Relaxed structures from a DFT study of these cases:
- bis(ethylcyclopentadienyl)ruthenium adsorbed on a full inhibitor layer of acetylacetone (enol) (bound by Hacac + OH* → C5H7O2* + H2O; 2.8 per nm²) on Cu2O(100) with 5.6 bridging OH per nm² (a model of copper's native oxide)
- the reaction Ru(EtCp)2 → C14H17Ru* + H* (by C-H scission, and then H2O leaves to the gas; Ru(EtCp)2 = bis(ethylcyclopentadienyl)ruthenium) at a full inhibitor layer of acetylacetone (enol) (bound by Hacac + OH* → C5H7O2* + H2O; 2.8 per nm²) on Cu2O(100) with 5.6 bridging OH per nm² (a model of copper's native oxide)
- the reaction [C5H7O2]* + Ru(EtCp)2 → EtCp* + [C5H7O2]Ru(EtCp)* (Ru(EtCp)2 = bis(ethylcyclopentadienyl)ruthenium) at a full inhibitor layer of acetylacetone (enol) (bound by Hacac + OH* → C5H7O2* + H2O; 2.8 per nm²) on Cu2O(100) with 5.6 bridging OH per nm² (a model of copper's native oxide)
- bis(ethylcyclopentadienyl)ruthenium adsorbed on a full inhibitor layer of acetylacetone (enol) (bound by Hacac + OH* → C5H7O2* + H2O; 2.8 per nm²), less one molecule per cell, on Cu2O(100) with 5.6 bridging OH per nm² (a model of copper's native oxide)
- the reaction Ru(EtCp)2 → C14H17Ru* + H* (by C-H scission, and then H2O leaves to the gas; Ru(EtCp)2 = bis(ethylcyclopentadienyl)ruthenium) at a full inhibitor layer of acetylacetone (enol) (bound by Hacac + OH* → C5H7O2* + H2O; 2.8 per nm²), less one molecule per cell, on Cu2O(100) with 5.6 bridging OH per nm² (a model of copper's native oxide)

They can include metastable forms and reference structures, such as a clean host or a free molecule. Learned potentials proposed many of the starting structures, and made any amorphous part.

A slab (C34Cu64H58O44Ru), relaxed in r2SCAN+rVV10 with the first 56 atoms held:
201
Lattice="11.9648 0 0 0 11.9648 0 0 0 32.5" pbc="T T F"
H 2.984 0.804 6.008
H 8.967 0.816 6.012
H 5.975 3.802 6.002
H 11.955 3.81 6.005
H 2.991 6.791 6.003
H 8.97 6.787 6
H 5.982 9.79 6.003
H 11.963 9.783 6.015
O 5.976 2.989 6.521
O 11.957 2.994 6.521
O 2.989 5.976 6.522
O 8.971 5.975 6.521
O 5.98 8.975 6.521
O 11.962 8.967 6.53
O 2.984 11.954 6.526
O 8.966 11.963 6.525
Cu 1.565 0.014 7.71
Cu 4.402 0.014 7.711
Cu 7.549 0.019 7.711
Cu 10.384 0.017 7.71
Cu 1.411 3.013 7.706
Cu 4.558 3.011 7.706
Cu 7.394 3.013 7.707
Cu 10.54 3.014 7.707
Cu 1.57 6.001 7.707
Cu 4.406 5.999 7.708
Cu 7.552 5.999 7.706
Cu 10.388 6.001 7.708
Cu 1.416 8.988 7.714
Cu 4.563 8.997 7.707
Cu 7.397 8.995 7.708
Cu 10.542 8.988 7.713
O 5.975 0.001 8.656
O 2.984 2.989 8.651
O 8.967 2.991 8.653
O 5.98 5.982 8.652
O 11.962 5.983 8.652
O 2.992 8.972 8.655
O 8.968 8.971 8.656
O 11.957 11.963 8.655
Cu 2.983 1.487 9.713
Cu 5.978 1.505 9.71
Cu 8.969 1.488 9.714
Cu 11.959 1.503 9.708
Cu 2.985 4.491 9.708
Cu 5.98 4.481 9.716
Cu 8.97 4.493 9.71
Cu 11.96 4.482 9.714
Cu 2.989 7.469 9.715
Cu 5.978 7.486 9.708
Cu 8.969 7.469 9.718
Cu 11.961 7.485 9.71
Cu 2.986 10.476 9.71
Cu 5.977 10.463 9.717
Cu 8.969 10.476 9.71
Cu 11.958 10.46 9.715
O 6.12 2.996 10.801
O 11.856 2.989 10.797
O 3.152 5.982 10.793
O 8.745 5.975 10.787
O 0.075 8.969 10.771
O 5.977 8.97 10.781
O 2.986 11.96 10.776
O 8.92 11.959 10.797
Cu 4.561 2.965 11.749
Cu 1.567 5.95 11.733
Cu 10.347 5.909 11.698
Cu 10.485 9.024 11.747
Cu 1.465 0.052 11.803
Cu 1.432 2.988 11.805
Cu 1.606 8.985 11.807
Cu 7.463 9.117 11.837
Cu 4.454 0.085 11.872
Cu 7.437 0.058 11.879
Cu 10.406 0.051 11.865
Cu 4.568 9.03 11.942
Cu 7.551 2.841 11.95
Cu 10.438 2.899 11.987
Cu 7.33 5.939 11.998
Cu 4.516 6 12.049
O 11.932 5.804 12.623
O 3.028 2.964 12.737
O 9.002 9.171 12.822
O 11.934 0.138 12.872
O 5.939 0.209 12.933
O 3.054 9.071 12.945
O 8.973 2.7 13.115
O 5.935 6.001 13.23
Cu 11.93 7.421 13.504
Cu 2.857 4.567 13.612
Cu 9.026 7.478 13.559
Cu 0.03 10.437 13.641
Cu 2.861 1.467 13.78
Cu 9.006 4.404 13.774
Cu 6.35 7.756 13.799
Cu 2.757 10.67 13.811
Cu 0.102 1.638 13.913
Cu 11.955 4.396 13.858
Cu 2.778 7.511 13.902
Cu 6.155 10.647 13.946
Cu 9.349 10.601 13.929
Cu 6.138 1.572 14.133
Cu 9.237 1.336 14.353
O 11.917 8.883 14.62
O 9.032 5.999 14.668
O 2.708 5.922 14.902
O 2.639 0.123 15.005
O 6.664 9.194 15.006
Cu 6.067 5.62 15.063
H 9.9 6.024 15.124
O 0.161 3.014 15.171
H 0.772 8.843 15.156
O 9.579 11.745 15.406
H 3.491 11.951 15.486
O 11.506 5.713 15.58
O 6.325 2.606 15.682
H 6.12 3.574 15.674
H 2.877 3.602 15.773
O 2.306 8.597 15.845
H 9.026 8.605 15.901
O 5.002 11.289 15.855
H 7.25 2.546 16.043
C 2.8 5.695 16.181
H 10.686 9.568 16.249
C 7.052 9.237 16.259
O 8.826 2.297 16.418
H 7.964 7.325 16.415
C 0.331 3.033 16.461
H 0.403 0.908 16.57
C 3.183 4.311 16.55
H 4.275 4.278 16.644
C 8.209 8.373 16.592
C 9.991 11.574 16.629
C 11.65 5.419 16.793
H 11.9 10.688 16.795
H 1.922 1.699 16.87
C 6.402 5.609 16.913
C 10.851 10.394 16.932
H 8.318 4.469 17.032
C 2.342 8.028 16.966
C 5.36 10.906 16.993
C 0.846 1.771 17.066
C 0.113 4.15 17.246
C 2.599 6.653 17.159
C 6.44 10.015 17.216
H 11.525 7.452 17.39
C 9.286 1.831 17.502
H 2.762 4.016 17.504
C 7.633 5.158 17.506
C 9.775 0.52 17.645
H 8.538 8.506 17.621
C 11.278 6.472 17.797
H 4.914 7.046 17.775
H 10.191 6.442 17.929
C 5.841 6.511 17.895
H 3.72 11.943 17.902
H 2.356 9.898 17.996
H 10.723 10.079 17.968
H 0.664 1.728 18.139
H 4.162 2.469 18.184
H 2.69 6.311 18.181
C 2.057 8.869 18.185
H 6.792 9.902 18.234
C 4.633 11.43 18.202
H 0.287 4.03 18.308
H 0.978 8.868 18.367
H 10.061 3.552 18.46
H 10.182 0.251 18.611
H 5.263 0.17 18.746
C 9.39 2.727 18.701
H 6.675 1.755 18.765
C 7.839 5.798 18.769
H 11.753 6.326 18.768
H 8.421 3.175 18.92
Ru 6.078 4.588 18.94
H 4.396 10.622 18.896
C 4.737 2.847 19.014
C 6.721 6.653 19.019
H 2.54 8.484 19.083
C 6.07 2.448 19.331
H 2.447 4.611 19.276
H 8.678 5.658 19.439
H 9.768 2.199 19.576
H 4.724 8.518 19.611
C 4.297 3.795 19.996
H 7.172 8.475 20.013
C 2.912 4.314 20.217
C 6.573 7.571 20.191
H 1.947 2.37 20.281
C 6.467 3.142 20.516
C 5.134 7.978 20.465
H 4.512 7.093 20.626
H 2.96 5.215 20.836
C 2.02 3.27 20.896
C 5.38 3.973 20.916
H 7.42 3.059 21.015
H 1.011 3.657 21.058
H 7.008 7.093 21.075
H 5.059 8.624 21.341
H 5.361 4.622 21.781
H 2.431 2.975 21.863

A slab (C34Cu64H58O44Ru), relaxed in r2SCAN+rVV10 with the first 56 atoms held:
201
Lattice="11.9648 0 0 0 11.9648 0 0 0 32.5" pbc="T T F"
H 2.984 0.804 6.008
H 8.967 0.816 6.012
H 5.975 3.802 6.002
H 11.955 3.81 6.005
H 2.991 6.791 6.003
H 8.97 6.787 6
H 5.982 9.79 6.003
H 11.963 9.783 6.015
O 5.976 2.989 6.521
O 11.957 2.994 6.521
O 2.989 5.976 6.522
O 8.971 5.975 6.521
O 5.98 8.975 6.521
O 11.962 8.967 6.53
O 2.984 11.954 6.526
O 8.966 11.963 6.525
Cu 1.565 0.014 7.71
Cu 4.402 0.014 7.711
Cu 7.549 0.019 7.711
Cu 10.384 0.017 7.71
Cu 1.411 3.013 7.706
Cu 4.558 3.011 7.706
Cu 7.394 3.013 7.707
Cu 10.54 3.014 7.707
Cu 1.57 6.001 7.707
Cu 4.406 5.999 7.708
Cu 7.552 5.999 7.706
Cu 10.388 6.001 7.708
Cu 1.416 8.988 7.714
Cu 4.563 8.997 7.707
Cu 7.397 8.995 7.708
Cu 10.542 8.988 7.713
O 5.975 0.001 8.656
O 2.984 2.989 8.651
O 8.967 2.991 8.653
O 5.98 5.982 8.652
O 11.962 5.983 8.652
O 2.992 8.972 8.655
O 8.968 8.971 8.656
O 11.957 11.963 8.655
Cu 2.983 1.487 9.713
Cu 5.978 1.505 9.71
Cu 8.969 1.488 9.714
Cu 11.959 1.503 9.708
Cu 2.985 4.491 9.708
Cu 5.98 4.481 9.716
Cu 8.97 4.493 9.71
Cu 11.96 4.482 9.714
Cu 2.989 7.469 9.715
Cu 5.978 7.486 9.708
Cu 8.969 7.469 9.718
Cu 11.961 7.485 9.71
Cu 2.986 10.476 9.71
Cu 5.977 10.463 9.717
Cu 8.969 10.476 9.71
Cu 11.958 10.46 9.715
O 6.088 2.999 10.798
O 11.886 2.987 10.798
O 3.137 5.98 10.799
O 8.698 5.976 10.787
O 0.045 8.968 10.771
O 6.015 8.971 10.776
O 2.993 11.959 10.772
O 8.994 11.96 10.8
Cu 1.545 5.924 11.731
Cu 10.304 5.878 11.691
Cu 1.506 0.041 11.839
Cu 4.482 0.063 11.836
Cu 7.484 0.058 11.843
Cu 1.451 2.964 11.822
Cu 4.556 2.952 11.792
Cu 1.594 8.983 11.779
Cu 10.46 9.031 11.757
Cu 10.485 0.063 11.875
Cu 7.535 2.832 11.923
Cu 4.602 9.026 11.933
Cu 7.483 9.153 11.853
Cu 10.455 2.889 11.967
Cu 7.283 5.96 12.014
Cu 4.466 6.024 12.099
O 11.897 5.732 12.603
O 3.026 2.938 12.788
O 0.033 0.135 12.925
O 5.977 0.19 12.876
O 3.06 9.014 12.89
O 9.002 9.193 12.868
O 8.972 2.687 13.065
O 5.897 6.058 13.267
Cu 11.879 7.352 13.473
Cu 9.009 7.457 13.524
Cu 0.093 10.393 13.618
Cu 8.992 4.381 13.741
Cu 2.738 4.528 13.658
Cu 2.928 1.42 13.815
Cu 2.73 7.42 13.795
Cu 6.36 7.842 13.767
Cu 11.934 4.381 13.905
Cu 2.886 10.578 13.852
Cu 6.076 10.608 13.892
Cu 9.484 10.638 13.911
Cu 0.166 1.644 13.961
Cu 6.046 1.658 13.977
Cu 9.336 1.351 14.299
O 8.972 5.971 14.633
O 11.886 8.822 14.573
O 2.538 5.901 14.918
O 2.804 0.047 15.027
Cu 6.006 5.85 15.138
H 9.812 5.993 15.142
H 0.737 8.738 15.112
O 6.577 9.221 15.074
O 0.167 3.012 15.234
H 6.114 3.796 15.335
O 9.828 11.803 15.345
O 6.255 2.821 15.439
H 3.664 0.005 15.499
O 11.408 5.688 15.628
H 9.232 8.739 15.614
O 2.332 8.635 15.654
H 3.191 3.693 15.811
O 5.334 11.6 15.829
H 7.15 2.71 15.86
C 7.305 9.452 16.135
C 2.943 5.789 16.158
O 8.626 2.156 16.339
H 8.17 7.506 16.266
H 0.241 10.832 16.331
C 8.461 8.55 16.376
C 0.41 3.066 16.513
H 10.928 9.662 16.458
C 3.338 4.427 16.611
C 10.287 11.708 16.56
H 0.659 0.953 16.688
H 2.13 1.87 16.805
C 11.68 5.445 16.831
C 2.778 8.212 16.755
H 4.389 4.434 16.916
C 11.262 10.619 16.852
C 6.06 11.492 16.853
C 6.431 5.941 16.965
C 3.028 6.853 17.038
C 7.044 10.491 17.013
C 1.076 1.869 17.101
H 8.103 4.47 17.064
C 0.153 4.18 17.294
C 9.176 1.804 17.421
H 0.091 7.448 17.42
H 8.895 8.715 17.361
H 5.902 1.54 17.55
H 2.748 4.132 17.476
C 7.593 5.305 17.519
H 3.983 9.8 17.46
C 9.962 0.64 17.557
C 11.526 6.576 17.81
H 5.344 7.732 17.766
C 3.101 9.246 17.799
H 10.465 6.838 17.87
C 6.142 7.018 17.884
H 2.285 9.969 17.863
H 11.458 10.544 17.921
H 7.684 10.558 17.882
C 5.873 0.528 17.96
H 3.438 6.613 18.007
H 1.007 1.858 18.189
H 0.397 4.093 18.346
H 4.879 0.388 18.399
H 10.415 0.467 18.523
H 9.775 3.501 18.529
C 9.065 2.674 18.637
H 6.62 0.417 18.745
H 8.075 3.118 18.72
C 8.032 5.998 18.692
H 11.895 6.335 18.807
H 3.306 8.816 18.779
H 4.049 3.04 18.888
C 7.128 7.084 18.924
Ru 6.085 5.211 19.134
H 2.373 5.296 19.22
H 8.882 5.748 19.313
H 5.678 9.473 19.409
H 9.314 2.126 19.546
C 4.619 3.614 19.602
H 8.05 8.838 19.682
H 6.463 2.376 19.854
C 7.271 8.126 19.99
C 5.903 3.259 20.112
C 4.193 4.823 20.239
C 2.822 5.417 20.208
C 5.99 8.897 20.282
H 2.88 6.495 20.392
H 5.179 8.212 20.539
H 7.644 7.653 20.904
H 1.812 3.694 21.058
C 6.289 4.25 21.064
C 5.237 5.212 21.139
H 6.13 9.594 21.11
H 0.916 5.21 21.245
C 1.913 4.763 21.253
H 7.21 4.266 21.627
H 5.219 6.083 21.779
H 2.328 4.876 22.256

A slab (C20Cu64H40O44), relaxed in r2SCAN+rVV10 with the first 56 atoms held:
168
Lattice="11.9648 0 0 0 11.9648 0 0 0 27.5" pbc="T T F"
H 2.984 0.804 6.008
H 8.967 0.816 6.012
H 5.975 3.802 6.002
H 11.955 3.81 6.005
H 2.991 6.791 6.003
H 8.97 6.787 6
H 5.982 9.79 6.003
H 11.963 9.783 6.015
O 5.976 2.989 6.521
O 11.957 2.994 6.521
O 2.989 5.976 6.522
O 8.971 5.975 6.521
O 5.98 8.975 6.521
O 11.962 8.967 6.53
O 2.984 11.954 6.526
O 8.966 11.963 6.525
Cu 1.565 0.014 7.71
Cu 4.402 0.014 7.711
Cu 7.549 0.019 7.711
Cu 10.384 0.017 7.71
Cu 1.411 3.013 7.706
Cu 4.558 3.011 7.706
Cu 7.394 3.013 7.707
Cu 10.54 3.014 7.707
Cu 1.57 6.001 7.706
Cu 4.406 5.999 7.708
Cu 7.552 5.999 7.706
Cu 10.388 6.001 7.708
Cu 1.416 8.988 7.714
Cu 4.563 8.997 7.706
Cu 7.397 8.995 7.708
Cu 10.542 8.988 7.713
O 5.975 0.001 8.656
O 2.984 2.989 8.651
O 8.967 2.991 8.653
O 5.98 5.982 8.652
O 11.962 5.983 8.652
O 2.992 8.972 8.655
O 8.968 8.971 8.656
O 11.957 11.963 8.655
Cu 2.983 1.487 9.713
Cu 5.978 1.505 9.71
Cu 8.969 1.488 9.714
Cu 11.959 1.503 9.708
Cu 2.985 4.491 9.708
Cu 5.98 4.481 9.716
Cu 8.97 4.493 9.71
Cu 11.96 4.482 9.714
Cu 2.989 7.469 9.715
Cu 5.978 7.486 9.708
Cu 8.969 7.469 9.718
Cu 11.961 7.485 9.71
Cu 2.986 10.476 9.71
Cu 5.977 10.463 9.717
Cu 8.969 10.476 9.71
Cu 11.958 10.46 9.715
O 2.989 -0.001 10.786
O 0.001 2.988 10.791
O 5.977 2.992 10.788
O 2.991 5.976 10.791
O 8.978 5.979 10.788
O 5.986 8.969 10.793
O 11.959 8.971 10.788
O 8.971 11.961 10.793
Cu 7.488 2.953 11.839
Cu 10.488 5.94 11.84
Cu 1.504 8.932 11.84
Cu 4.498 11.923 11.841
Cu 10.421 0.018 11.916
Cu 1.447 3.01 11.918
Cu 4.485 2.976 11.862
Cu 10.508 2.972 11.905
Cu 1.533 5.963 11.903
Cu 4.438 6.003 11.917
Cu 7.485 5.965 11.858
Cu 4.525 8.953 11.903
Cu 7.432 8.991 11.921
Cu 10.469 8.959 11.864
Cu 1.497 11.95 11.858
Cu 7.515 11.946 11.91
O 11.958 0.019 12.918
O 8.98 2.902 12.904
O 2.982 3.008 12.924
O 0.013 5.893 12.91
O 5.979 6.002 12.914
O 2.998 8.887 12.904
O 8.967 8.996 12.927
O 5.989 11.873 12.909
Cu 3.048 1.405 13.811
Cu 5.983 1.514 13.815
Cu 6.021 4.401 13.807
Cu 8.987 4.505 13.814
Cu 9.024 7.391 13.811
Cu 11.963 7.498 13.817
Cu 0.041 10.383 13.81
Cu 3.001 10.486 13.82
Cu 0.112 1.54 13.928
Cu 3.129 4.533 13.928
Cu 6.101 7.523 13.925
Cu 9.08 10.52 13.933
Cu 9.004 1.372 13.971
Cu 0.042 4.358 13.968
Cu 3.054 7.357 13.969
Cu 6.033 10.345 13.977
O 6.046 2.967 14.959
O 9.059 5.957 14.962
O 0.063 8.95 14.964
O 3.077 11.938 14.966
O 0.156 2.9 15.203
O 3.169 5.898 15.2
O 6.147 8.88 15.202
O 9.114 11.88 15.209
H 6.939 2.941 15.36
H 9.955 5.931 15.357
H 0.957 8.92 15.363
H 3.972 11.909 15.364
O 8.59 2.602 15.775
O 11.602 5.586 15.781
O 2.604 8.575 15.782
O 5.619 11.565 15.793
H 1.938 1.25 16.373
C 0.571 2.888 16.441
H 4.943 4.258 16.387
C 3.57 5.888 16.443
H 7.933 7.238 16.381
C 6.554 8.863 16.443
H 10.908 10.241 16.367
C 9.541 11.877 16.443
H 6.288 6.783 16.75
H 0.294 0.815 16.774
H 3.3 3.813 16.771
H 9.271 9.807 16.796
C 1.062 1.575 16.946
C 9.075 2.326 16.9
C 0.107 5.299 16.91
C 7.045 7.549 16.944
C 3.087 8.297 16.907
C 6.09 11.273 16.92
C 4.061 4.577 16.952
C 10.04 10.569 16.951
C 9.549 1.038 17.252
C 0.574 4.007 17.258
C 3.562 7.009 17.257
C 6.552 9.979 17.264
H 9.242 4.38 17.424
H 3.33 10.339 17.442
H 6.364 1.341 17.476
H 0.327 7.341 17.457
C 9.101 3.424 17.93
C 0.122 6.389 17.949
C 3.108 9.394 17.939
C 6.109 0.397 17.96
H 1.304 1.613 18.007
H 4.293 4.615 18.016
H 7.269 7.577 18.009
H 10.299 10.614 18.008
H 9.944 0.91 18.251
H 0.955 3.869 18.261
H 3.947 6.877 18.26
H 6.932 9.836 18.268
H 5.098 0.504 18.367
H 8.125 3.456 18.428
H 11.087 6.458 18.392
H 2.105 9.483 18.371
H 9.87 3.273 18.687
H 0.843 6.207 18.745
H 3.82 9.208 18.743
H 6.796 0.192 18.781

A slab (C34Cu64H58O44Ru), relaxed in r2SCAN+rVV10 with the first 56 atoms held:
201
Lattice="11.9648 0 0 0 11.9648 0 0 0 32.5" pbc="T T F"
H 2.984 0.804 6.008
H 8.967 0.816 6.012
H 5.975 3.802 6.002
H 11.955 3.81 6.005
H 2.991 6.791 6.003
H 8.97 6.787 6
H 5.982 9.79 6.003
H 11.963 9.783 6.015
O 5.976 2.989 6.521
O 11.957 2.994 6.521
O 2.989 5.976 6.522
O 8.971 5.975 6.521
O 5.98 8.975 6.521
O 11.962 8.967 6.53
O 2.984 11.954 6.526
O 8.966 11.963 6.525
Cu 1.565 0.014 7.71
Cu 4.402 0.014 7.711
Cu 7.549 0.019 7.711
Cu 10.384 0.017 7.71
Cu 1.411 3.013 7.706
Cu 4.558 3.011 7.706
Cu 7.394 3.013 7.707
Cu 10.54 3.014 7.707
Cu 1.57 6.001 7.707
Cu 4.406 5.999 7.708
Cu 7.552 5.999 7.706
Cu 10.388 6.001 7.708
Cu 1.416 8.988 7.714
Cu 4.563 8.997 7.707
Cu 7.397 8.995 7.708
Cu 10.542 8.988 7.713
O 5.975 0.001 8.656
O 2.984 2.989 8.651
O 8.967 2.991 8.653
O 5.98 5.982 8.652
O 11.962 5.983 8.652
O 2.992 8.972 8.655
O 8.968 8.971 8.656
O 11.957 11.963 8.655
Cu 2.983 1.487 9.713
Cu 5.978 1.505 9.71
Cu 8.969 1.488 9.714
Cu 11.959 1.503 9.708
Cu 2.985 4.491 9.708
Cu 5.98 4.481 9.716
Cu 8.97 4.493 9.71
Cu 11.96 4.482 9.714
Cu 2.989 7.469 9.715
Cu 5.978 7.486 9.708
Cu 8.969 7.469 9.718
Cu 11.961 7.485 9.71
Cu 2.986 10.476 9.71
Cu 5.977 10.463 9.717
Cu 8.969 10.476 9.71
Cu 11.958 10.46 9.715
O 8.989 0.002 10.787
O 5.968 2.992 10.793
O 11.954 2.99 10.786
O 2.916 5.977 10.799
O 9.139 5.974 10.789
O 0.105 8.967 10.788
O 5.817 8.973 10.784
O 2.963 11.961 10.788
Cu 10.449 8.903 11.671
Cu 4.486 0 11.813
Cu 4.447 3.029 11.841
Cu 7.497 2.998 11.832
Cu 4.461 5.998 11.788
Cu 7.593 5.959 11.782
Cu 7.338 8.955 11.803
Cu 1.465 11.797 11.849
Cu 7.505 0.013 11.869
Cu 10.496 3.009 11.905
Cu 1.458 3.051 11.88
Cu 10.607 5.988 11.934
Cu 1.602 8.844 11.87
Cu 10.48 11.833 11.857
Cu 1.538 5.999 12.029
Cu 4.434 8.89 11.999
O 6.026 6.028 12.746
O 8.923 8.884 12.709
O 8.977 3.006 12.924
O 2.958 3.14 12.918
O 11.957 11.625 12.901
O 5.976 11.953 12.876
O 0.069 6.057 13.127
O 2.975 8.704 13.122
Cu 0.024 1.367 13.573
Cu 2.996 1.437 13.636
Cu 6.021 4.492 13.746
Cu 3.262 4.871 13.688
Cu 11.839 7.809 13.701
Cu 8.892 10.443 13.675
Cu 5.989 1.606 13.768
Cu 9.024 7.392 13.777
Cu 6.049 7.515 13.809
H 11.793 10.277 13.787
Cu 8.928 1.421 13.913
Cu 9.025 4.601 13.852
Cu 2.998 10.378 13.885
Cu 6.006 10.402 13.915
Cu 11.816 4.44 14.05
Cu 3.016 7.234 14.27
O 11.667 9.509 14.416
O 3.073 0.004 14.809
O 11.919 2.728 14.901
O 6.038 3.073 14.909
O 9.065 6.042 15.029
O 8.973 11.797 14.967
O 6.044 8.881 15.071
H 3.953 0.015 15.234
H 6.917 3.039 15.34
H 2.274 3.467 15.323
H 9.942 6.009 15.458
Cu 1.183 9.37 15.52
H 4.02 3.273 15.598
O 3.313 5.862 15.564
O 5.636 11.603 15.744
H 11.67 0.312 15.815
O 8.54 2.509 15.811
H 8.958 9.498 16.019
H 1.37 0.753 16.131
C 3.072 3.563 16.067
O 11.573 5.342 16.055
C 0.017 2.396 16.162
C 9.133 11.611 16.247
H 3.482 8.694 16.328
C 0.334 0.964 16.432
H 7.373 6.965 16.355
C 6.259 8.782 16.36
C 3.18 4.987 16.517
H 10.549 10.052 16.491
H 5.633 6.778 16.6
C 9.477 10.219 16.657
C 2.659 9.184 16.837
H 2.868 2.875 16.886
C 6.498 7.399 16.857
C 5.943 11.208 16.896
C 8.72 2.015 16.952
C 11.574 4.675 17.121
H 1.308 7.446 17.146
C 9.043 0.656 17.19
C 11.808 3.282 17.209
C 6.262 9.865 17.216
C 1.529 8.488 17.35
H 3.482 11.185 17.42
H 0.199 0.706 17.48
H 5.899 1.257 17.588
H 9.23 10.03 17.699
C 2.849 10.353 17.679
H 8.831 3.932 17.875
C 3.141 5.181 17.896
H 6.631 7.375 17.937
C 5.894 0.254 18.014
C 8.517 2.923 18.138
H 9.2 0.36 18.219
H 11.842 2.853 18.201
H 10.46 6.085 18.269
H 6.467 9.639 18.252
H 7.447 2.963 18.368
H 2.93 4.253 18.41
C 11.318 5.424 18.404
H 11.006 8.464 18.432
O 3.644 7.429 18.515
C 1.015 9.221 18.49
H 4.969 0.111 18.579
H 0.218 6.057 18.619
C 1.739 10.447 18.568
H 6.726 0.137 18.709
C 3.239 6.277 18.794
H 9.043 2.579 19.028
H 10.867 10.927 19.007
H 1.418 11.338 19.09
C 11.67 8.922 19.172
H 11.147 4.764 19.255
Ru 3.189 9.312 19.675
C 10.989 10.15 19.764
H 11.798 8.168 19.956
C 2.79 5.977 20.209
H 10 9.899 20.156
H 5.901 10.274 20.173
H 2.391 4.971 20.316
H 2.031 6.71 20.49
H 11.57 10.576 20.58
H 3.809 11.94 20.648
C 4.973 10.011 20.655
H 3.624 6.109 20.901
C 3.864 10.89 20.903
H 5.261 7.856 21.138
C 4.647 8.741 21.214
C 2.853 10.149 21.608
H 1.254 11.55 21.648
C 3.355 8.816 21.802
C 1.628 10.713 22.244
H 2.839 8.024 22.324
H 0.842 9.953 22.259
H 2.677 0.001 23.676
C 1.91 11.189 23.672
H 1.009 11.595 24.135
H 2.269 10.365 24.289
